Relaxed structures from a DFT study of Ni(tmeda)(CH3)Cl adsorbed on Al/Ni-terminated NiAl(110)

They can include metastable forms and reference structures, such as a clean host or a free molecule. Learned potentials proposed many of the starting structures, and made any amorphous part.

A slab (Al56C7ClH19N2Ni57), relaxed in rev-vdW-DF2 with the first 56 atoms held:
142
Lattice="14.112 0 0 -4.704 11.6418 0 0 0 25" pbc="T T F"
Ni 0 0 6
Ni 7.056 0 6
Al 4.704 0.832 6
Al 11.76 0.832 6
Ni 2.352 1.663 6
Ni 9.408 1.663 6
Al 0 2.495 6
Al 7.056 2.495 6
Ni 4.704 3.326 6
Ni 11.76 3.326 6
Al 2.352 4.158 6
Al 9.408 4.158 6
Ni 0 4.989 6
Ni 7.056 4.989 6
Al -2.352 5.821 6
Al 4.704 5.821 6
Ni 2.352 6.652 6
Ni 9.408 6.652 6
Al 0 7.484 6
Al 7.056 7.484 6
Ni -2.352 8.316 6
Ni 4.704 8.316 6
Al 2.352 9.147 6
Al 9.408 9.147 6
Ni 0 9.979 6
Ni 7.056 9.979 6
Al -2.352 10.81 6
Al 4.704 10.81 6
Ni 3.528 0 8.037
Ni 10.584 0 8.037
Al 1.176 0.832 8.037
Al 8.232 0.832 8.037
Ni 5.88 1.663 8.037
Ni 12.936 1.663 8.037
Al 3.528 2.495 8.037
Al 10.584 2.495 8.037
Ni 1.176 3.326 8.037
Ni 8.232 3.326 8.037
Al -1.176 4.158 8.037
Al 5.88 4.158 8.037
Ni 3.528 4.989 8.037
Ni 10.584 4.989 8.037
Al 1.176 5.821 8.037
Al 8.232 5.821 8.037
Ni -1.176 6.652 8.037
Ni 5.88 6.652 8.037
Al 3.528 7.484 8.037
Al 10.584 7.484 8.037
Ni 1.176 8.316 8.037
Ni 8.232 8.316 8.037
Al -1.176 9.147 8.037
Al 5.88 9.147 8.037
Ni -3.528 9.979 8.037
Ni 3.528 9.979 8.037
Al 1.176 10.81 8.037
Al 8.232 10.81 8.037
Ni 7.059 0.012 10.042
Ni 2.334 1.657 10.026
Ni 9.406 1.68 10.046
Al -0.023 2.479 10.046
Ni 11.752 3.328 10.04
Ni 9.404 6.667 10.027
Ni -2.362 8.31 10.049
Ni -0.005 9.978 10.04
Ni 7.073 9.985 10.015
Al 4.703 0.832 10.063
Al 11.756 0.834 10.069
Al 7.052 2.5 10.069
Ni 4.702 3.352 10.057
Al 2.353 4.166 10.086
Al 9.405 4.163 10.064
Ni 0.004 4.981 10.061
Ni 7.037 5.002 10.073
Al 4.714 5.843 10.11
Al 11.752 5.818 10.059
Ni 2.367 6.658 10.123
Al -0.013 7.494 10.055
Al 7.031 7.476 10.113
Ni 4.69 8.312 10.079
Al 2.353 9.164 10.064
Al 9.418 9.157 10.055
Al -2.353 10.809 10.07
Al 4.708 10.831 10.054
Ni 9.406 11.64 10.051
Ni 1.104 3.249 11.942
Ni 10.582 0.043 12.002
Ni 5.882 1.649 12
Ni 12.921 1.656 12.001
Ni 8.232 3.328 12.002
Ni 3.605 4.937 12.032
Ni 10.598 4.995 11.993
Ni -1.218 6.662 11.986
Ni 1.158 8.345 11.972
Ni 8.273 8.361 11.963
Ni -3.524 9.983 11.999
Ni 3.539 10.025 11.985
Ni -1.181 11.616 11.998
Al 3.534 2.426 12.103
Al 8.289 5.805 12.114
Al 1.083 5.889 12.136
Al 5.891 9.238 12.079
Al 1.172 0.812 12.207
Al 8.231 0.85 12.201
Al 10.582 2.514 12.201
Al 5.9 4.114 12.197
Al -1.202 4.153 12.187
Ni 5.867 6.617 12.188
Al 10.571 7.49 12.211
Al 3.51 7.569 12.245
Al -1.184 9.142 12.202
Al 1.177 10.816 12.19
Al 8.229 10.822 12.209
H 6.771 7.094 13.762
Cl 2.168 5.017 14.065
Ni 4.137 6.223 14.198
C 5.836 7.13 14.396
H 5.675 8.2 14.594
H 1.972 8.504 15.036
H 4.113 2.696 15.103
H 6.373 3.411 15.079
H 6.176 6.637 15.322
H 1.271 6.932 15.487
C 1.942 7.732 15.817
H 4.132 9.135 15.795
H 6.876 4.923 15.877
C 3.97 3.268 16.031
C 6.205 4.056 15.955
N 4.8 4.48 15.994
N 3.31 7.207 16.042
H 2.906 3.514 16.12
C 4.108 8.34 16.551
H 2.422 5.463 16.795
H 5.136 8.038 16.776
H 1.545 8.174 16.752
H 4.257 2.622 16.888
H 6.478 3.482 16.865
C 3.257 6.127 17.061
C 4.547 5.325 17.17
H 5.404 6.006 17.292
H 3.644 8.74 17.473
H 4.506 4.709 18.095
H 3.016 6.569 18.05

A slab (Al56C7ClH19N2Ni57), relaxed in rev-vdW-DF2 with the first 56 atoms held:
142
Lattice="14.112 0 0 -4.704 11.6418 0 0 0 25" pbc="T T F"
Ni 0 0 6
Ni 7.056 0 6
Al 4.704 0.832 6
Al 11.76 0.832 6
Ni 2.352 1.663 6
Ni 9.408 1.663 6
Al 0 2.495 6
Al 7.056 2.495 6
Ni 4.704 3.326 6
Ni 11.76 3.326 6
Al 2.352 4.158 6
Al 9.408 4.158 6
Ni 0 4.989 6
Ni 7.056 4.989 6
Al -2.352 5.821 6
Al 4.704 5.821 6
Ni 2.352 6.652 6
Ni 9.408 6.652 6
Al 0 7.484 6
Al 7.056 7.484 6
Ni -2.352 8.316 6
Ni 4.704 8.316 6
Al 2.352 9.147 6
Al 9.408 9.147 6
Ni 0 9.979 6
Ni 7.056 9.979 6
Al -2.352 10.81 6
Al 4.704 10.81 6
Ni 3.528 0 8.037
Ni 10.584 0 8.037
Al 1.176 0.832 8.037
Al 8.232 0.832 8.037
Ni 5.88 1.663 8.037
Ni 12.936 1.663 8.037
Al 3.528 2.495 8.037
Al 10.584 2.495 8.037
Ni 1.176 3.326 8.037
Ni 8.232 3.326 8.037
Al -1.176 4.158 8.037
Al 5.88 4.158 8.037
Ni 3.528 4.989 8.037
Ni 10.584 4.989 8.037
Al 1.176 5.821 8.037
Al 8.232 5.821 8.037
Ni -1.176 6.652 8.037
Ni 5.88 6.652 8.037
Al 3.528 7.484 8.037
Al 10.584 7.484 8.037
Ni 1.176 8.316 8.037
Ni 8.232 8.316 8.037
Al -1.176 9.147 8.037
Al 5.88 9.147 8.037
Ni -3.528 9.979 8.037
Ni 3.528 9.979 8.037
Al 1.176 10.81 8.037
Al 8.232 10.81 8.037
Ni 0.006 0.016 10.032
Ni 2.354 1.661 10.05
Ni 4.696 3.317 10.035
Ni 0.02 4.997 10.032
Al -2.327 5.841 10.039
Ni 2.354 6.644 10.048
Ni 4.694 8.303 10.038
Ni 0.001 9.976 10.036
Ni 7.035 9.997 10.027
Ni 2.339 11.627 10.03
Al 4.698 0.825 10.069
Al 11.767 0.829 10.061
Ni 9.403 1.673 10.08
Al 0.007 2.502 10.065
Al 7.042 2.482 10.072
Ni 11.752 3.344 10.077
Al 2.358 4.154 10.071
Al 9.41 4.164 10.097
Ni 7.075 4.98 10.086
Al 4.706 5.809 10.067
Ni 9.416 6.667 10.086
Al 0.01 7.493 10.058
Al 7.045 7.481 10.055
Ni -2.369 8.307 10.096
Al 2.348 9.139 10.068
Al 9.404 9.157 10.066
Al -2.344 10.811 10.059
Al 4.69 10.803 10.065
Ni 8.194 8.35 11.94
Ni 5.855 1.629 12
Ni 12.964 1.655 11.991
Ni 1.203 3.314 11.999
Ni 8.155 3.289 12.003
Ni 3.526 4.982 12
Ni 10.725 5.03 11.951
Ni 5.869 6.648 11.993
Ni -1.129 6.675 11.981
Ni 1.186 8.304 12.001
Ni 3.514 9.944 11.997
Ni -3.507 9.98 11.971
Ni -1.179 11.633 11.999
Ni 5.867 11.631 11.983
Al 8.201 0.77 12.15
Al 1.184 0.819 12.201
Al 10.647 2.436 12.152
Al 3.534 2.484 12.209
Al 5.845 4.142 12.176
Al -1.11 4.152 12.156
Al 1.19 5.813 12.203
Al 8.22 5.877 12.206
Al 3.529 7.468 12.205
Al -1.155 9.148 12.183
Al 5.869 9.144 12.187
Al 1.169 10.793 12.204
Al 8.232 10.817 12.18
Al 10.562 7.424 12.348
Cl 9.496 3.496 14.045
Ni 9.78 5.778 14.168
H -3.346 8.477 14.15
C 10.06 7.712 14.555
H 9.09 8.227 14.595
H 12.459 3.624 15.074
H 6.54 5.402 15.085
H -0.922 5.929 15.056
H 7.408 3.879 15.419
H 10.448 7.539 15.567
C 7.158 4.868 15.82
H 7.357 7.475 15.846
C 11.942 3.837 16.022
N 11.459 5.223 16.026
C -1.481 6.107 15.987
H -1.783 7.162 16.003
H 11.114 3.126 16.119
N 8.384 5.649 16.085
C 7.944 6.952 16.614
H 9.246 3.879 16.794
H 6.571 4.739 16.751
H -0.806 5.922 16.848
H -1.457 3.668 16.855
H 8.794 7.583 16.891
C 9.213 4.938 17.086
C 10.632 5.484 17.215
H 10.604 6.571 17.386
H 7.308 6.805 17.509
H 8.717 4.982 18.078
H 11.1 5.043 18.122

A slab (Al56C7ClH19N2Ni57), relaxed in rev-vdW-DF2 with the first 56 atoms held:
142
Lattice="14.112 0 0 -4.704 11.6418 0 0 0 25" pbc="T T F"
Ni 0 0 6
Ni 7.056 0 6
Al 4.704 0.832 6
Al 11.76 0.832 6
Ni 2.352 1.663 6
Ni 9.408 1.663 6
Al 0 2.495 6
Al 7.056 2.495 6
Ni 4.704 3.326 6
Ni 11.76 3.326 6
Al 2.352 4.158 6
Al 9.408 4.158 6
Ni 0 4.989 6
Ni 7.056 4.989 6
Al -2.352 5.821 6
Al 4.704 5.821 6
Ni 2.352 6.652 6
Ni 9.408 6.652 6
Al 0 7.484 6
Al 7.056 7.484 6
Ni -2.352 8.316 6
Ni 4.704 8.316 6
Al 2.352 9.147 6
Al 9.408 9.147 6
Ni 0 9.979 6
Ni 7.056 9.979 6
Al -2.352 10.81 6
Al 4.704 10.81 6
Ni 3.528 0 8.037
Ni 10.584 0 8.037
Al 1.176 0.832 8.037
Al 8.232 0.832 8.037
Ni 5.88 1.663 8.037
Ni 12.936 1.663 8.037
Al 3.528 2.495 8.037
Al 10.584 2.495 8.037
Ni 1.176 3.326 8.037
Ni 8.232 3.326 8.037
Al -1.176 4.158 8.037
Al 5.88 4.158 8.037
Ni 3.528 4.989 8.037
Ni 10.584 4.989 8.037
Al 1.176 5.821 8.037
Al 8.232 5.821 8.037
Ni -1.176 6.652 8.037
Ni 5.88 6.652 8.037
Al 3.528 7.484 8.037
Al 10.584 7.484 8.037
Ni 1.176 8.316 8.037
Ni 8.232 8.316 8.037
Al -1.176 9.147 8.037
Al 5.88 9.147 8.037
Ni -3.528 9.979 8.037
Ni 3.528 9.979 8.037
Al 1.176 10.81 8.037
Al 8.232 10.81 8.037
Ni 9.42 1.676 10.031
Al -0.017 2.475 10.04
Ni 11.766 3.325 10.042
Al 9.427 4.173 10.042
Ni -0.01 4.979 10.029
Ni 9.41 6.658 10.033
Ni -2.355 8.311 10.044
Ni 4.708 8.324 10.033
Ni -0.007 9.978 10.045
Ni 7.056 9.979 10.048
Ni 9.406 11.632 10.038
Ni 7.036 0.017 10.062
Al 4.712 0.827 10.083
Al 11.762 0.826 10.068
Ni 2.353 1.664 10.072
Al 7.046 2.497 10.102
Ni 4.701 3.341 10.111
Al 2.357 4.158 10.079
Ni 7.056 4.982 10.069
Al -2.352 5.821 10.067
Al 4.71 5.827 10.094
Ni 2.358 6.65 10.053
Al -0.002 7.485 10.068
Al 7.061 7.487 10.065
Al 9.406 9.145 10.07
Al 2.351 9.151 10.069
Al -2.362 10.799 10.059
Al 4.703 10.811 10.065
Ni 1.087 3.282 11.935
Ni 12.943 1.65 11.993
Ni 8.347 3.355 11.952
Ni 3.51 5.045 12.019
Ni 10.592 4.987 11.994
Ni -1.2 6.646 11.996
Ni 5.918 6.68 12.003
Ni 1.18 8.32 11.998
Ni 8.234 8.326 12.001
Ni -3.531 9.957 12
Ni 3.528 9.981 11.999
Ni -1.21 11.58 11.991
Ni 5.896 11.636 11.996
Al 8.271 0.807 12.106
Ni 5.873 1.653 12.086
Al 1.127 5.847 12.125
Al 1.159 0.794 12.184
Al 3.564 2.389 12.152
Al 10.629 2.482 12.195
Al -1.189 4.158 12.209
Al 8.26 5.846 12.177
Al 3.541 7.508 12.182
Al 10.577 7.477 12.203
Al -1.177 9.122 12.197
Al 5.878 9.152 12.201
Al 1.171 10.801 12.188
Al 8.238 10.807 12.203
Al 5.946 4.182 12.252
H 8.026 3.007 14.111
Cl 3.195 3.697 14.067
Ni 5.407 2.996 14.312
H 7.392 1.367 14.448
C 7.225 2.442 14.627
H 3.596 0.211 14.972
H 6.889 5.925 15.112
H 4.52 6.136 15.11
H 2.621 1.611 15.483
H 7.353 2.622 15.707
H 1.158 11.609 15.73
C 3.409 0.916 15.796
N 5.578 4.563 16.04
H 7.705 4.579 15.951
C 6.866 5.281 16.003
N 4.65 1.648 16.106
C 4.52 5.592 16.066
H 3.532 5.144 16.21
C 5.639 0.656 16.556
H 3.054 0.348 16.679
H 6.574 1.134 16.867
H 3.434 3.141 16.92
H 6.985 5.917 16.902
H 4.708 6.309 16.889
C 4.395 2.658 17.152
C 5.492 3.712 17.248
H 5.239 0.072 17.409
H 6.469 3.229 17.396
H 4.276 2.17 18.143
H 5.315 4.342 18.144

A slab (Al56C7ClH19N2Ni57), relaxed in rev-vdW-DF2 with the first 56 atoms held:
142
Lattice="14.112 0 0 -4.704 11.6418 0 0 0 25" pbc="T T F"
Ni 0 0 6
Ni 7.056 0 6
Al 4.704 0.832 6
Al 11.76 0.832 6
Ni 2.352 1.663 6
Ni 9.408 1.663 6
Al 0 2.495 6
Al 7.056 2.495 6
Ni 4.704 3.326 6
Ni 11.76 3.326 6
Al 2.352 4.158 6
Al 9.408 4.158 6
Ni 0 4.989 6
Ni 7.056 4.989 6
Al -2.352 5.821 6
Al 4.704 5.821 6
Ni 2.352 6.652 6
Ni 9.408 6.652 6
Al 0 7.484 6
Al 7.056 7.484 6
Ni -2.352 8.316 6
Ni 4.704 8.316 6
Al 2.352 9.147 6
Al 9.408 9.147 6
Ni 0 9.979 6
Ni 7.056 9.979 6
Al -2.352 10.81 6
Al 4.704 10.81 6
Ni 3.528 0 8.037
Ni 10.584 0 8.037
Al 1.176 0.832 8.037
Al 8.232 0.832 8.037
Ni 5.88 1.663 8.037
Ni 12.936 1.663 8.037
Al 3.528 2.495 8.037
Al 10.584 2.495 8.037
Ni 1.176 3.326 8.037
Ni 8.232 3.326 8.037
Al -1.176 4.158 8.037
Al 5.88 4.158 8.037
Ni 3.528 4.989 8.037
Ni 10.584 4.989 8.037
Al 1.176 5.821 8.037
Al 8.232 5.821 8.037
Ni -1.176 6.652 8.037
Ni 5.88 6.652 8.037
Al 3.528 7.484 8.037
Al 10.584 7.484 8.037
Ni 1.176 8.316 8.037
Ni 8.232 8.316 8.037
Al -1.176 9.147 8.037
Al 5.88 9.147 8.037
Ni -3.528 9.979 8.037
Ni 3.528 9.979 8.037
Al 1.176 10.81 8.037
Al 8.232 10.81 8.037
Ni 0.006 0.005 10.028
Ni 2.332 1.657 10.033
Al 9.432 4.178 10.04
Ni -0.005 4.991 10.04
Ni 9.424 6.669 10.032
Ni -2.353 8.315 10.046
Ni 4.704 8.312 10.043
Ni -0.007 9.97 10.034
Ni 7.067 9.968 10.022
Ni 7.052 0.018 10.084
Al 4.687 0.82 10.072
Al 11.762 0.831 10.062
Ni 9.421 1.669 10.086
Al -0.006 2.502 10.056
Al 7.058 2.493 10.098
Ni 4.707 3.319 10.081
Ni 11.741 3.319 10.092
Al 2.342 4.155 10.065
Ni 7.067 4.976 10.078
Al -2.34 5.828 10.059
Al 4.699 5.829 10.06
Ni 2.351 6.646 10.051
Al 0.001 7.483 10.072
Al 7.062 7.487 10.065
Al 2.346 9.147 10.07
Al 9.414 9.156 10.069
Al -2.356 10.805 10.069
Al 4.695 10.803 10.057
Ni 8.315 3.439 11.949
Ni 5.897 11.609 11.94
Ni 5.81 1.602 12.004
Ni 12.928 1.685 11.967
Ni 1.141 3.328 11.99
Ni 3.512 4.987 11.986
Ni 10.617 5.03 11.981
Ni -1.179 6.666 12.002
Ni 5.879 6.682 11.99
Ni 1.171 8.304 12.001
Ni 8.241 8.345 11.994
Ni -3.53 9.987 12.002
Ni 3.522 9.966 11.997
Ni -1.217 11.627 12.003
Al 8.247 5.884 12.15
Al 1.152 0.835 12.204
Al 8.27 0.801 12.204
Al 3.456 2.487 12.154
Al -1.178 4.181 12.187
Al 5.842 4.239 12.152
Al 1.167 5.819 12.199
Al 3.525 7.48 12.199
Al 10.586 7.501 12.204
Al -1.178 9.149 12.204
Al 5.882 9.153 12.187
Al 1.153 10.779 12.178
Al 8.238 10.825 12.182
Al 10.52 2.499 12.361
Cl 6.466 2.835 14.045
Ni 8.7 2.303 14.168
H 11.53 2.536 14.291
H 10.915 0.894 14.486
C 10.628 1.951 14.574
H 8.428 5.831 15.057
H 4.073 10.784 15.177
H 1.795 11.616 15.158
H 6.895 4.994 15.42
H 10.481 2.213 15.628
H 10.523 4.918 15.767
C 7.887 5.246 15.815
C 6.731 0.528 16.078
N 8.143 0.959 16.05
H 6.054 1.386 16.14
N 8.648 4.032 16.128
C 4.259 11.374 16.086
H 5.324 11.624 16.134
C 9.974 4.449 16.598
H 7.761 5.886 16.714
H 6.869 3.229 16.866
H 1.848 11.509 16.948
H 10.563 3.599 16.96
H 4.001 10.759 16.971
C 7.936 3.228 17.134
C 8.441 1.792 17.239
H 9.531 1.786 17.39
H 9.888 5.181 17.428
H 8.001 1.323 18.143
H 8.011 3.702 18.138

A slab (Al56C7ClH19N2Ni57), relaxed in rev-vdW-DF2 with the first 56 atoms held:
142
Lattice="14.112 0 0 -4.704 11.6418 0 0 0 25" pbc="T T F"
Ni 0 0 6
Ni 7.056 0 6
Al 4.704 0.832 6
Al 11.76 0.832 6
Ni 2.352 1.663 6
Ni 9.408 1.663 6
Al 0 2.495 6
Al 7.056 2.495 6
Ni 4.704 3.326 6
Ni 11.76 3.326 6
Al 2.352 4.158 6
Al 9.408 4.158 6
Ni 0 4.989 6
Ni 7.056 4.989 6
Al -2.352 5.821 6
Al 4.704 5.821 6
Ni 2.352 6.652 6
Ni 9.408 6.652 6
Al 0 7.484 6
Al 7.056 7.484 6
Ni -2.352 8.316 6
Ni 4.704 8.316 6
Al 2.352 9.147 6
Al 9.408 9.147 6
Ni 0 9.979 6
Ni 7.056 9.979 6
Al -2.352 10.81 6
Al 4.704 10.81 6
Ni 3.528 0 8.037
Ni 10.584 0 8.037
Al 1.176 0.832 8.037
Al 8.232 0.832 8.037
Ni 5.88 1.663 8.037
Ni 12.936 1.663 8.037
Al 3.528 2.495 8.037
Al 10.584 2.495 8.037
Ni 1.176 3.326 8.037
Ni 8.232 3.326 8.037
Al -1.176 4.158 8.037
Al 5.88 4.158 8.037
Ni 3.528 4.989 8.037
Ni 10.584 4.989 8.037
Al 1.176 5.821 8.037
Al 8.232 5.821 8.037
Ni -1.176 6.652 8.037
Ni 5.88 6.652 8.037
Al 3.528 7.484 8.037
Al 10.584 7.484 8.037
Ni 1.176 8.316 8.037
Ni 8.232 8.316 8.037
Al -1.176 9.147 8.037
Al 5.88 9.147 8.037
Ni -3.528 9.979 8.037
Ni 3.528 9.979 8.037
Al 1.176 10.81 8.037
Al 8.232 10.81 8.037
Ni 7.053 0.001 10.045
Ni 2.368 1.671 10.03
Ni 9.396 1.656 10.031
Al 0.015 2.51 10.049
Ni 4.704 3.327 10.043
Ni 11.76 3.328 10.018
Ni 0.01 4.998 10.033
Ni 7.042 4.985 10.03
Ni 2.353 6.654 10.045
Ni 4.69 8.304 10.033
Ni 0.007 9.992 10.034
Al 4.688 10.797 10.049
Ni 14.096 0 10.091
Al 4.71 0.838 10.069
Al 11.756 0.836 10.077
Al 7.051 2.493 10.072
Al 9.395 4.149 10.051
Al 2.357 4.161 10.074
Al -2.349 5.818 10.071
Al 4.697 5.816 10.069
Ni 9.404 6.666 10.087
Al 0.008 7.499 10.053
Al 7.046 7.482 10.074
Ni -2.366 8.326 10.098
Al 2.349 9.148 10.072
Al 9.402 9.155 10.093
Ni 7.06 9.989 10.082
Al -2.35 10.82 10.078
Ni 5.837 11.614 11.949
Ni 3.56 0.024 12.002
Ni 5.883 1.665 12.004
Ni 12.977 1.702 11.951
Ni 1.173 3.34 11.995
Ni 8.233 3.312 11.993
Ni 10.553 4.948 11.959
Ni 3.527 4.99 12.005
Ni 5.85 6.63 12
Ni -1.133 6.67 11.959
Ni 1.181 8.314 11.996
Ni 8.187 8.299 12.019
Ni -3.515 10.018 12.027
Ni 3.519 9.981 11.997
Al 8.229 0.83 12.201
Al 1.218 0.86 12.153
Al 3.532 2.506 12.203
Al 10.592 2.475 12.174
Al 5.879 4.15 12.202
Al -1.187 4.174 12.185
Al 1.182 5.822 12.202
Al 8.199 5.794 12.159
Al 3.521 7.484 12.206
Al 10.597 7.451 12.193
Al 5.841 9.12 12.16
Al -1.146 9.176 12.17
Al 1.182 10.812 12.205
Al 8.247 10.781 12.291
H 12.95 0.512 14.1
Ni 9.126 9.51 14.207
Cl 10.489 7.74 14.442
H 6.916 11.024 14.45
C 8.013 11.133 14.475
H 6.937 7.093 15.103
H 2.008 0.428 15.363
H -1.669 9.922 15.548
H 8.338 11.142 15.52
H 8.557 6.6 15.656
H 6.028 9.199 15.712
C 7.657 7.161 15.931
H 0.408 0.751 16.079
C 1.353 0.212 16.221
N 7.989 8.578 16.173
N -3.575 10.407 16.299
C 6.738 9.252 16.549
C -2.271 9.755 16.454
H -2.38 8.674 16.59
H 7.208 6.704 16.836
H 6.902 10.308 16.794
H 1.843 0.598 17.139
H 9.764 7.927 17.066
C 8.987 8.68 17.261
H -1.727 10.17 17.328
H 6.281 8.757 17.43
C 9.631 10.059 17.405
H 8.851 10.833 17.47
H 8.514 8.409 18.229
H -3.941 10.093 18.377
